Relaxed structures: Fm-3m Ir(111) on P21/c MoO2(100)

4 cells of Ir(111) on 1 of MoO2(100), with [1-21] along [010]; the film is strained by +4.0% and +3.6% in the plane and −1.7% along its normal. The learned potential PET-MAD placed the film on the substrate, for up to three pairs of terminations. DFT then relaxed up to 6 Å on each side of the interface, with the rest of the substrate held and the rest of the film rigid, and the same atoms of each slab alone.

The interface (Ir24Mo12O24), relaxed in r2SCAN+rVV10:
60
Lattice="4.8651 0 0 0 5.6361 0 0 0 40.32" pbc="T T F"
O 1.11 2.232 7.234
O 1.326 5.053 7.235
Mo 0.163 0.651 7.98
Mo 2.275 3.469 7.979
O 3.524 1.947 8.446
O 3.774 4.765 8.443
O 1.075 1.069 9.595
O 1.359 3.888 9.592
Mo 2.508 2.322 10.154
Mo 4.791 5.139 10.151
O 3.407 0.657 10.911
O 3.895 3.472 10.91
O 1.475 2.28 11.942
O 0.959 5.097 11.943
Mo 2.395 0.596 12.736
Mo 0.038 3.414 12.736
O 3.8 1.85 13.3
O 3.498 4.668 13.3
O 1.367 1.037 14.373
O 1.066 3.855 14.373
Mo 4.827 2.291 14.938
Mo 2.471 5.109 14.938
O 3.912 0.597 15.693
O 3.385 3.414 15.693
O 0.951 2.265 16.745
O 1.483 5.085 16.747
Mo 0.032 0.561 17.518
Mo 2.399 3.379 17.518
O 3.451 1.786 18.049
O 3.849 4.601 18.049
O 1.047 1 19.145
O 1.385 3.819 19.144
Mo 2.447 2.229 19.757
Mo 4.846 5.047 19.76
O 3.464 0.615 20.319
O 3.835 3.428 20.319
Ir 3.634 0.443 22.322
Ir 1.222 1.851 22.3
Ir 3.648 3.265 22.321
Ir 1.19 4.669 22.295
Ir 0.389 0.406 24.426
Ir 2.816 1.841 24.439
Ir 0.388 3.249 24.431
Ir 2.823 4.662 24.443
Ir 2.012 0.417 26.619
Ir 4.443 1.82 26.591
Ir 2.011 3.236 26.613
Ir 4.443 4.636 26.61
Ir 3.631 0.423 28.791
Ir 1.198 1.832 28.791
Ir 3.631 3.241 28.791
Ir 1.198 4.65 28.791
Ir 0.391 0.423 30.961
Ir 2.823 1.832 30.961
Ir 0.391 3.241 30.961
Ir 2.823 4.65 30.961
Ir 2.012 0.421 33.066
Ir 4.444 1.83 33.066
Ir 2.012 3.239 33.066
Ir 4.444 4.648 33.066

The strained slab of Fm-3m Ir(111) alone (Ir24), relaxed in r2SCAN+rVV10:
24
Lattice="4.8651 0 0 0 5.6361 0 0 0 24" pbc="T T F"
Ir 3.637 0.384 6.646
Ir 1.205 1.793 6.646
Ir 3.637 3.202 6.646
Ir 1.205 4.611 6.646
Ir 0.382 0.384 8.756
Ir 2.814 1.793 8.756
Ir 0.382 3.202 8.756
Ir 2.814 4.611 8.756
Ir 2.016 0.384 10.915
Ir 4.448 1.793 10.915
Ir 2.016 3.202 10.915
Ir 4.448 4.611 10.915
Ir 3.631 0.384 13.102
Ir 1.198 1.793 13.102
Ir 3.631 3.202 13.102
Ir 1.198 4.611 13.102
Ir 0.39 0.384 15.272
Ir 2.823 1.793 15.272
Ir 0.39 3.202 15.272
Ir 2.823 4.611 15.272
Ir 2.011 0.382 17.376
Ir 4.444 1.792 17.376
Ir 2.011 3.201 17.376
Ir 4.444 4.61 17.376
